Relaxed structures: P63/mmc InGaO3(0001) on P63/mmc MoSe2(0001)

2 cells of InGaO3(0001) on 2 of MoSe2(0001), with [2-1-10] along [11-20]; the film is strained by −0.4% and −0.4% in the plane and +0.4% along its normal. The learned potential PET-MAD placed the film on the substrate, for up to three pairs of terminations. DFT then relaxed up to 6 Å on each side of the interface, with the rest of the substrate held and the rest of the film rigid, and the same atoms of each slab alone.

The interface (6 Ga, 6 In, 8 Mo, 18 O and 16 Se atoms), relaxed in r2SCAN+rVV10:
54
Lattice="3.31 0 0 0 5.733 0 0 0 60.48" pbc="T T F"
Se 1.66 0.955 7.808
Se 0.005 3.822 7.808
Mo 0.003 1.91 9.463
Mo 1.658 4.777 9.463
Se 1.657 0.954 11.112
Se 0.002 3.821 11.112
Se 0 1.911 14.396
Se 1.655 4.777 14.396
Mo 1.655 0.956 16.056
Mo 0 3.822 16.056
Se 0 1.911 17.715
Se 1.655 4.777 17.715
Se 1.655 0.956 20.959
Se 0 3.822 20.959
Mo 0 1.911 22.619
Mo 1.655 4.777 22.619
Se 1.655 0.956 24.278
Se 0 3.822 24.278
Se 3.304 0.015 27.554
Se 1.649 2.872 27.559
Mo 3.304 1.922 29.218
Mo 1.649 4.788 29.205
Se 3.304 0 30.856
Se 1.649 2.886 30.87
O 1.637 0.855 33.461
Ga 3.292 0.937 34.163
O 3.29 1.564 35.877
O 1.634 4.569 35.933
In 3.289 3.588 36.888
In 1.635 0.649 37.096
O 1.635 2.591 38.001
O 3.289 5.454 38.085
O 1.635 0.677 40.002
Ga 1.635 2.588 40.002
O 3.29 3.544 40.002
Ga 3.29 5.455 40.002
O 1.636 2.587 41.963
O 3.291 5.453 41.963
In 1.636 0.675 43.022
In 3.291 3.542 43.022
O 3.292 1.631 44.081
O 1.637 4.497 44.081
O 1.635 0.675 46.042
Ga 3.29 1.631 46.041
O 3.291 3.541 46.042
Ga 1.635 4.497 46.041
O 3.288 1.642 48.04
O 1.633 4.487 47.962
In 3.288 3.576 48.973
In 1.634 0.628 49.135
O 3.289 5.402 50.095
O 1.633 2.639 50.175
Ga 1.629 3.049 51.95
O 3.285 3.127 52.659

The strained slab of P63/mmc InGaO3(0001) alone (6 Ga, 6 In and 18 O atoms), relaxed in r2SCAN+rVV10:
30
Lattice="3.31 0 0 0 5.733 0 0 0 33.6" pbc="T T F"
O 1.631 1.067 7.189
Ga 3.286 1.136 7.891
O 3.287 1.598 9.65
O 1.632 4.574 9.721
In 3.287 3.608 10.684
In 1.632 0.661 10.857
O 1.632 2.597 11.784
O 3.287 5.479 11.863
O 1.631 0.69 13.782
Ga 1.632 2.6 13.782
O 3.287 3.556 13.782
Ga 3.287 5.467 13.782
O 1.633 2.599 15.742
O 3.288 5.465 15.742
In 1.633 0.687 16.802
In 3.288 3.554 16.802
O 3.288 1.643 17.86
O 1.633 4.509 17.86
O 1.632 0.687 19.821
Ga 3.287 1.643 19.821
O 3.287 3.553 19.821
Ga 1.632 4.509 19.821
O 1.63 4.5 21.741
O 3.285 1.654 21.82
In 3.285 3.588 22.753
In 1.631 0.64 22.915
O 3.286 5.414 23.875
O 1.63 2.651 23.955
Ga 1.626 3.061 25.73
O 3.281 3.139 26.438
